Relaxed structures: R-3m NaLuS2(10-14) on I-4 Cu2ZnSnS4(100)

4 cells of NaLuS2(10-14) on 2 of Cu2ZnSnS4(100), with [04-4-1] along [001]; the film is strained by −1.4% and −3.7% in the plane and +1.4% along its normal. The learned potential PET-MAD placed the film on the substrate, for up to three pairs of terminations. DFT then relaxed up to 6 Å on each side of the interface, with the rest of the substrate held and the rest of the film rigid, and the same atoms of each slab alone.

The interface (36 Cu, 28 Lu, 28 Na, 128 S, 18 Sn and 18 Zn atoms), relaxed in r2SCAN+rVV10:
256
Lattice="0 10.7689 0 -10.7916 0 0 0 0 57.6" pbc="T T F"
S -8.949 4.797 7.182
S -3.553 4.797 7.182
S -7.422 6.274 7.286
S -2.027 6.274 7.286
Sn -8.668 8.341 8.396
Sn -3.272 8.341 8.396
Zn -5.405 5.524 8.572
Zn -0.009 5.524 8.572
Cu -8.528 3.329 8.771
Cu -3.132 3.329 8.771
Cu -10.445 10.395 9.161
Cu -5.049 10.395 9.161
S -9.293 1.409 9.704
S -3.897 1.409 9.704
S -6.723 4.079 9.857
S -1.327 4.079 9.857
S -6.783 9.297 9.869
S -1.387 9.297 9.869
S -9.54 6.74 10.08
S -4.144 6.74 10.08
Cu -8.086 5.37 11.175
Cu -2.69 5.37 11.175
Zn -8.018 10.751 11.168
Zn -2.622 10.751 11.168
Sn -10.755 2.68 11.259
Sn -5.36 2.68 11.259
Cu -5.447 8.118 11.322
Cu -0.051 8.118 11.322
S -6.726 6.667 12.527
S -1.33 6.667 12.527
S -9.498 9.521 12.537
S -4.102 9.521 12.537
S -9.333 4.083 12.635
S -3.938 4.083 12.635
S -6.78 1.289 12.653
S -1.385 1.289 12.653
Cu -5.396 0 13.932
Cu 0 0 13.932
Cu -8.094 2.692 13.932
Cu -2.698 2.692 13.932
Zn -5.396 5.385 13.932
Zn 0 5.385 13.932
Sn -8.094 8.077 13.932
Sn -2.698 8.077 13.932
S -9.399 1.3 15.203
S -4.003 1.3 15.203
S -6.823 4.085 15.237
S -1.428 4.085 15.237
S -6.666 9.469 15.325
S -1.27 9.469 15.325
S -9.486 6.684 15.36
S -4.091 6.684 15.36
Zn -8.094 0 16.63
Zn -2.698 0 16.63
Sn -5.396 2.692 16.63
Sn 0 2.692 16.63
Cu -8.094 5.385 16.63
Cu -2.698 5.385 16.63
Cu -5.396 8.077 16.63
Cu 0 8.077 16.63
S -6.701 6.684 17.9
S -1.305 6.684 17.9
S -9.521 9.469 17.935
S -4.125 9.469 17.935
S -9.364 4.085 18.023
S -3.968 4.085 18.023
S -6.789 1.3 18.057
S -1.393 1.3 18.057
Cu -5.396 0 19.328
Cu 0 0 19.328
Cu -8.094 2.692 19.328
Cu -2.698 2.692 19.328
Zn -5.396 5.385 19.328
Zn 0 5.385 19.328
Sn -8.094 8.077 19.328
Sn -2.698 8.077 19.328
S -9.399 1.3 20.598
S -4.003 1.3 20.598
S -6.823 4.085 20.633
S -1.428 4.085 20.633
S -6.666 9.469 20.721
S -1.27 9.469 20.721
S -9.486 6.684 20.755
S -4.091 6.684 20.755
Zn -8.094 0 22.026
Zn -2.698 0 22.026
Sn -5.396 2.692 22.026
Sn 0 2.692 22.026
Cu -8.094 5.385 22.026
Cu -2.698 5.385 22.026
Cu -5.396 8.077 22.026
Cu 0 8.077 22.026
S -6.701 6.684 23.296
S -1.305 6.684 23.296
S -9.521 9.469 23.331
S -4.125 9.469 23.331
S -9.364 4.085 23.419
S -3.968 4.085 23.419
S -6.789 1.3 23.453
S -1.393 1.3 23.453
Cu -5.396 0 24.724
Cu 0 0 24.724
Cu -8.094 2.692 24.724
Cu -2.698 2.692 24.724
Zn -5.396 5.385 24.724
Zn 0 5.385 24.724
Sn -8.094 8.077 24.724
Sn -2.698 8.077 24.724
S -9.414 1.299 25.973
S -4.019 1.329 25.992
S -6.732 4.001 26.04
S -1.441 4.066 26.009
S -9.537 6.732 26.122
S -4.069 6.656 26.128
S -6.687 9.505 26.081
S -1.318 9.539 26.127
Cu -8.065 5.424 27.236
Cu -5.338 8.128 27.321
Zn -8.152 0.007 27.422
Sn -0.088 2.608 27.421
Cu -2.754 5.296 27.442
Cu -0.041 8.146 27.434
Zn -2.798 0.053 27.497
Sn -5.324 2.654 27.583
S -6.714 6.753 28.426
S -9.298 4.039 28.55
S -1.401 6.718 28.554
S -9.475 9.445 28.72
S -4.18 9.477 28.708
S -6.735 1.107 28.932
S -3.807 3.98 28.971
S -1.515 1.394 29.052
Cu -0.511 10.284 29.616
Cu -7.706 2.957 29.651
Zn -10.5 5.69 29.659
Zn -5.36 5.546 29.861
Sn -7.61 8.397 30.172
Sn -2.379 8.44 30.159
Cu -5.61 10.274 30.35
Cu -2.367 2.958 30.703
S -6.825 4.313 31.062
S -9.305 6.883 31.087
S -4.065 6.905 31.137
S -0.428 4.171 31.335
S -5.202 10.518 32.572
S -2.753 2.455 32.943
Na -5.534 2.615 32.952
Lu -8.076 5.406 33.132
S -0.169 5.164 33.216
Na -2.874 5.302 33.189
Na -10.627 8.037 33.31
Lu -5.254 7.937 33.371
Na -7.99 10.732 33.387
Lu -0.092 2.538 33.47
S -8.301 2.69 33.539
S -7.808 8.046 33.457
Lu -2.721 10.679 33.453
S -0.088 10.74 33.454
S -5.494 5.348 33.695
S -2.604 8.112 33.674
S -2.777 0.019 36.042
S -8.226 5.378 35.979
S -0.129 2.655 36.075
Na -2.889 2.763 36.139
S -5.392 8.096 36.077
Lu -0.102 0.008 36.214
Lu -8.235 2.772 36.177
Lu -5.575 5.442 36.244
Na -8.159 8.115 36.222
Lu -2.795 8.095 36.248
Na -5.53 0.047 36.296
S -8.281 0.111 36.342
S -5.612 2.785 36.349
Na -0.148 5.402 36.326
S -2.894 5.473 36.362
S -0.144 8.165 36.363
S -0.16 0.063 38.908
S -8.253 2.755 38.908
S -5.555 5.448 38.908
S -2.857 8.14 38.908
Lu -8.305 0.121 39.027
Na -2.909 0.121 39.027
Lu -5.607 2.814 39.027
Na -0.211 2.813 39.027
Na -8.305 5.506 39.027
Lu -2.909 5.506 39.027
Na -5.607 8.198 39.027
Lu -0.211 8.198 39.027
S -5.659 0.18 39.146
S -2.961 2.872 39.146
S -0.263 5.564 39.146
S -8.357 8.257 39.146
S -8.316 0.126 41.712
S -5.618 2.818 41.712
S -2.92 5.51 41.712
S -0.223 8.203 41.712
Lu -5.67 0.184 41.831
Na -0.274 0.184 41.831
Na -8.368 2.876 41.831
Lu -2.972 2.877 41.831
Na -5.67 5.568 41.831
Lu -0.274 5.569 41.831
Lu -8.368 8.261 41.831
Na -2.972 8.261 41.831
S -3.024 0.243 41.95
S -0.326 2.935 41.95
S -8.42 5.627 41.95
S -5.722 8.319 41.95
S -5.681 0.189 44.516
S -2.983 2.881 44.516
S -0.285 5.573 44.516
S -8.379 8.265 44.516
Na -8.431 0.247 44.635
Lu -3.035 0.247 44.635
Na -5.733 2.939 44.635
Lu -0.337 2.939 44.635
Lu -8.431 5.631 44.635
Na -3.035 5.631 44.635
Lu -5.733 8.324 44.635
Na -0.337 8.323 44.635
S -0.389 0.305 44.754
S -8.483 2.998 44.754
S -5.785 5.69 44.754
S -3.087 8.382 44.754
S -3.048 0.266 47.326
S -0.35 2.959 47.326
S -8.444 5.651 47.326
S -5.746 8.343 47.326
Lu -0.417 0.329 47.447
Lu -8.511 3.021 47.447
Lu -5.813 5.713 47.447
Lu -3.115 8.405 47.447
Na -5.784 0.3 47.474
S -8.541 0.356 47.478
S -5.843 3.048 47.478
Na -3.086 2.993 47.474
S -3.145 5.741 47.478
Na -0.388 5.685 47.474
Na -8.481 8.377 47.474
S -0.448 8.433 47.478
Lu -8.479 0.295 50.059
S -0.361 0.274 50.127
S -8.455 2.966 50.127
Lu -5.781 2.988 50.059
S -5.757 5.658 50.127
Lu -3.084 5.68 50.059
S -3.059 8.351 50.127
Lu -0.386 8.372 50.059
Na -3.165 0.376 50.269
Na -0.467 3.069 50.269
Na -8.56 5.761 50.269
Na -5.863 8.453 50.269
S -5.929 0.438 50.439
S -3.232 3.131 50.439
S -0.534 5.823 50.439
S -8.627 8.515 50.439

The strained slab of R-3m NaLuS2(10-14) alone (28 Lu, 28 Na and 56 S atoms), relaxed in r2SCAN+rVV10:
112
Lattice="0 10.7689 0 -10.7916 0 0 0 0 30.24" pbc="T T F"
S -2.682 2.617 6.519
S -10.776 5.309 6.519
S -8.078 8.002 6.519
S -5.38 10.694 6.52
Na -2.754 5.379 6.649
Na -5.453 2.686 6.651
Na -0.057 8.07 6.655
Na -8.15 10.763 6.651
S -0.167 0.1 6.817
S -8.261 2.793 6.816
S -5.563 5.485 6.816
S -2.865 8.177 6.817
Lu -2.829 0.068 6.892
Lu -0.132 2.76 6.892
Lu -8.225 5.453 6.892
Lu -5.528 8.145 6.892
S -2.768 0.008 9.465
Lu -0.108 0.042 9.503
Na -5.534 0.073 9.465
Lu -8.201 2.734 9.502
S -0.071 2.7 9.465
Na -2.836 2.766 9.464
S -8.164 5.392 9.464
Lu -5.503 5.426 9.502
Na -0.138 5.457 9.466
S -5.467 8.085 9.465
Lu -2.806 8.119 9.503
Na -8.232 8.15 9.464
S -8.276 0.114 9.626
S -5.578 2.806 9.626
S -2.88 5.498 9.626
S -0.182 8.19 9.626
S -0.135 0.064 12.194
S -8.229 2.756 12.194
S -5.531 5.448 12.194
S -2.833 8.14 12.194
Lu -8.28 0.122 12.314
Na -2.884 0.122 12.314
Lu -5.582 2.814 12.314
Na -0.186 2.814 12.314
Na -8.28 5.506 12.314
Lu -2.885 5.506 12.314
Na -5.582 8.198 12.314
Lu -0.187 8.199 12.314
S -5.634 0.18 12.433
S -2.936 2.873 12.433
S -0.238 5.565 12.433
S -8.332 8.257 12.433
S -8.291 0.127 14.998
S -5.593 2.819 14.998
S -2.896 5.511 14.998
S -0.198 8.203 14.998
Lu -5.645 0.185 15.117
Na -0.249 0.184 15.117
Na -8.343 2.877 15.117
Lu -2.948 2.877 15.117
Na -5.645 5.569 15.117
Lu -0.25 5.569 15.117
Lu -8.343 8.261 15.117
Na -2.947 8.261 15.117
S -2.999 0.243 15.236
S -0.301 2.935 15.236
S -8.395 5.628 15.236
S -5.697 8.32 15.236
S -5.657 0.189 17.802
S -2.959 2.882 17.802
S -0.261 5.574 17.802
S -8.354 8.266 17.802
Na -8.406 0.247 17.921
Lu -3.01 0.248 17.921
Na -5.708 2.94 17.921
Lu -0.313 2.94 17.921
Lu -8.406 5.632 17.921
Na -3.01 5.632 17.921
Lu -5.708 8.324 17.921
Na -0.312 8.324 17.921
S -0.364 0.306 18.04
S -8.458 2.998 18.04
S -5.76 5.691 18.04
S -3.062 8.383 18.04
S -3.024 0.267 20.613
S -0.326 2.959 20.613
S -8.419 5.652 20.613
S -5.722 8.344 20.613
Lu -0.392 0.329 20.733
Lu -8.486 3.022 20.733
Lu -5.788 5.714 20.733
Lu -3.09 8.406 20.733
Na -5.759 0.301 20.76
S -8.516 0.357 20.764
S -5.819 3.049 20.764
Na -3.061 2.993 20.76
S -3.121 5.741 20.764
Na -0.363 5.685 20.76
Na -8.457 8.377 20.76
S -0.423 8.433 20.764
Lu -8.454 0.296 23.345
Lu -5.757 2.988 23.345
Lu -3.059 5.681 23.345
Lu -0.361 8.373 23.345
S -0.336 0.274 23.413
S -8.43 2.967 23.413
S -5.732 5.659 23.413
S -3.034 8.351 23.413
Na -3.14 0.377 23.555
Na -0.442 3.069 23.555
Na -8.536 5.761 23.555
Na -5.838 8.454 23.555
S -5.905 0.439 23.725
S -3.207 3.131 23.725
S -0.509 5.824 23.725
S -8.603 8.516 23.725

The interface (36 Cu, 28 Lu, 28 Na, 128 S, 18 Sn and 18 Zn atoms), relaxed in r2SCAN+rVV10:
256
Lattice="0 10.7689 0 -10.7916 0 0 0 0 57.6" pbc="T T F"
S -9.363 9.623 6.803
S -3.967 9.623 6.803
S -6.854 6.584 6.868
S -1.458 6.584 6.868
Sn -8.13 8.156 8.117
Sn -2.735 8.156 8.117
Cu -10.537 10.191 8.51
Cu -5.141 10.191 8.51
Zn -5.644 5.97 8.567
Zn -0.248 5.97 8.567
Cu -8.105 2.675 9.335
Cu -2.709 2.675 9.335
S -9.551 1.166 9.661
S -4.156 1.166 9.661
S -6.653 4.163 9.713
S -1.258 4.163 9.713
S -9.369 6.748 9.811
S -3.973 6.748 9.811
S -6.733 9.38 9.791
S -1.338 9.38 9.791
Cu -8.063 5.372 11.088
Cu -2.667 5.372 11.088
Cu -10.773 8.05 11.072
Cu -5.377 8.05 11.072
Zn -8.083 10.719 11.085
Zn -2.687 10.719 11.085
Sn -10.763 2.676 11.176
Sn -5.367 2.676 11.176
S -6.69 6.687 12.388
S -1.294 6.687 12.388
S -9.53 9.462 12.426
S -4.134 9.462 12.426
S -9.329 4.11 12.522
S -3.933 4.11 12.522
S -6.816 1.28 12.55
S -1.42 1.28 12.55
Cu -5.396 0 13.814
Cu 0 0 13.814
Cu -8.094 2.692 13.814
Cu -2.698 2.692 13.814
Zn -5.396 5.385 13.814
Zn 0 5.385 13.814
Sn -8.094 8.077 13.814
Sn -2.698 8.077 13.814
S -9.399 1.3 15.085
S -4.003 1.3 15.085
S -6.823 4.085 15.119
S -1.428 4.085 15.119
S -9.486 6.684 15.242
S -4.091 6.684 15.242
S -6.666 9.469 15.207
S -1.27 9.469 15.207
Zn -8.094 0 16.512
Zn -2.698 0 16.512
Sn -5.396 2.692 16.512
Sn 0 2.692 16.512
Cu -8.094 5.385 16.512
Cu -2.698 5.385 16.512
Cu -5.396 8.077 16.512
Cu 0 8.077 16.512
S -6.701 6.684 17.782
S -1.305 6.684 17.782
S -9.521 9.469 17.817
S -4.125 9.469 17.817
S -6.789 1.3 17.939
S -1.393 1.3 17.939
S -9.364 4.085 17.905
S -3.968 4.085 17.905
Cu -5.396 0 19.21
Cu 0 0 19.21
Cu -8.094 2.692 19.21
Cu -2.698 2.692 19.21
Zn -5.396 5.385 19.21
Zn 0 5.385 19.21
Sn -8.094 8.077 19.21
Sn -2.698 8.077 19.21
S -9.399 1.3 20.48
S -4.003 1.3 20.48
S -6.823 4.085 20.515
S -1.428 4.085 20.515
S -9.486 6.684 20.637
S -4.091 6.684 20.637
S -6.666 9.469 20.603
S -1.27 9.469 20.603
Zn -8.094 0 21.908
Zn -2.698 0 21.908
Sn -5.396 2.692 21.908
Sn 0 2.692 21.908
Cu -8.094 5.385 21.908
Cu -2.698 5.385 21.908
Cu -5.396 8.077 21.908
Cu 0 8.077 21.908
S -6.701 6.684 23.178
S -1.305 6.684 23.178
S -9.521 9.469 23.213
S -4.125 9.469 23.213
S -6.789 1.3 23.335
S -1.393 1.3 23.335
S -9.364 4.085 23.301
S -3.968 4.085 23.301
Cu -5.396 0 24.606
Cu 0 0 24.606
Cu -8.094 2.692 24.606
Cu -2.698 2.692 24.606
Zn -5.396 5.385 24.606
Zn 0 5.385 24.606
Sn -8.094 8.077 24.606
Sn -2.698 8.077 24.606
S -9.425 1.327 25.887
S -3.962 1.266 25.863
S -6.829 4.091 25.911
S -1.47 4.104 25.894
S -9.497 6.681 26.024
S -4.105 6.67 26.034
S -6.646 9.467 25.984
S -1.272 9.492 25.996
Sn -5.329 2.708 27.244
Zn -8.082 0.011 27.265
Sn -0.14 2.644 27.301
Cu -8.148 5.331 27.302
Cu -2.814 5.286 27.329
Cu -5.413 8.056 27.324
Cu -0.019 8.073 27.3
Zn -2.666 0.022 27.37
S -6.794 6.704 28.543
S -1.431 6.71 28.475
S -9.464 9.454 28.518
S -4.029 9.385 28.58
S -6.64 1.239 28.712
S -9.556 4.138 28.685
S -3.924 3.931 28.822
S -1.508 1.4 28.916
Cu -8.088 2.705 29.166
Zn -5.082 5.733 29.605
Cu -0.3 10.454 29.614
Zn -10.627 5.875 29.764
Cu -5.568 10.363 29.756
Sn -2.605 8.116 30.145
Sn -8.056 8.194 30.127
Cu -2.807 2.685 30.447
S -4.013 6.603 31.352
S -9.396 6.664 31.388
S -1.141 9.456 31.399
S -6.746 9.662 31.433
S -2.921 2.799 32.642
S -0.187 5.285 33.601
Na -2.564 10.716 33.589
Na -10.788 2.578 33.666
Lu -2.744 5.358 33.705
Lu -10.698 7.934 33.746
Na -5.374 7.989 33.679
S -7.932 2.447 33.82
Na -8.157 5.247 33.797
S -5.267 0.001 33.857
Lu -5.341 2.536 33.887
S -5.378 5.159 33.936
Lu -7.88 10.523 33.933
S -10.54 10.622 33.93
S -2.58 7.931 33.995
S -8.117 7.976 34.003
S -2.671 5.203 36.359
S -5.3 2.571 36.475
Na -10.698 5.191 36.506
S -10.745 7.932 36.457
Lu -7.982 2.503 36.58
Lu -5.302 5.223 36.581
Lu -2.571 7.883 36.596
Lu -10.65 10.556 36.584
Na -5.238 10.572 36.635
S -7.998 10.654 36.559
S -10.611 2.442 36.696
S -7.935 5.117 36.735
S -5.21 7.829 36.747
Na -7.988 7.882 36.698
S -2.49 10.534 36.717
Na -2.562 2.5 36.754
S -7.938 2.474 39.282
S -5.24 5.166 39.282
S -2.542 7.859 39.282
S -10.636 10.551 39.282
Lu -10.584 2.416 39.402
Na -5.188 2.416 39.402
Lu -7.886 5.108 39.402
Na -2.49 5.108 39.402
Na -10.584 7.801 39.402
Lu -5.188 7.8 39.402
Na -7.886 10.493 39.402
Lu -2.49 10.492 39.402
S -2.438 2.357 39.521
S -10.532 5.05 39.521
S -7.834 7.742 39.521
S -5.136 10.434 39.521
S -10.573 2.411 42.086
S -7.875 5.103 42.086
S -5.177 7.796 42.086
S -2.479 10.488 42.086
Na -7.823 2.353 42.206
Lu -2.427 2.353 42.206
Lu -10.521 5.045 42.206
Na -5.125 5.046 42.206
Lu -7.823 7.737 42.206
Na -2.427 7.738 42.206
Na -10.521 10.43 42.206
Lu -5.125 10.43 42.206
S -5.073 2.295 42.325
S -2.375 4.987 42.325
S -10.469 7.679 42.325
S -7.771 10.371 42.325
S -2.416 2.348 44.89
S -10.51 5.041 44.89
S -7.812 7.733 44.89
S -5.114 10.425 44.89
Na -10.458 2.291 45.01
Lu -5.062 2.29 45.01
Na -7.76 4.983 45.01
Lu -2.364 4.982 45.01
Lu -10.458 7.675 45.01
Na -5.062 7.675 45.01
Lu -7.76 10.367 45.01
Na -2.364 10.367 45.01
S -7.708 2.232 45.129
S -5.01 4.924 45.129
S -2.312 7.616 45.129
S -10.406 10.308 45.129
S -5.049 2.271 47.701
S -2.351 4.963 47.701
S -10.445 7.655 47.701
S -7.747 10.347 47.701
Lu -7.68 2.208 47.821
Na -2.314 2.237 47.849
Na -10.407 4.929 47.849
Lu -4.982 4.901 47.821
Na -7.71 7.621 47.849
Lu -2.284 7.593 47.821
Lu -10.378 10.285 47.821
Na -5.012 10.314 47.849
S -10.348 2.181 47.852
S -7.65 4.873 47.852
S -4.952 7.566 47.852
S -2.254 10.258 47.852
Lu -10.41 2.242 50.434
Lu -7.712 4.934 50.434
Lu -5.014 7.626 50.434
Lu -2.316 10.318 50.434
S -7.736 2.263 50.501
S -5.038 4.955 50.501
S -2.341 7.648 50.501
S -10.434 10.34 50.501
Na -4.933 2.161 50.644
Na -2.235 4.853 50.644
Na -10.328 7.545 50.644
Na -7.63 10.238 50.644
S -2.168 2.099 50.813
S -10.261 4.791 50.813
S -7.564 7.483 50.813
S -4.866 10.175 50.813
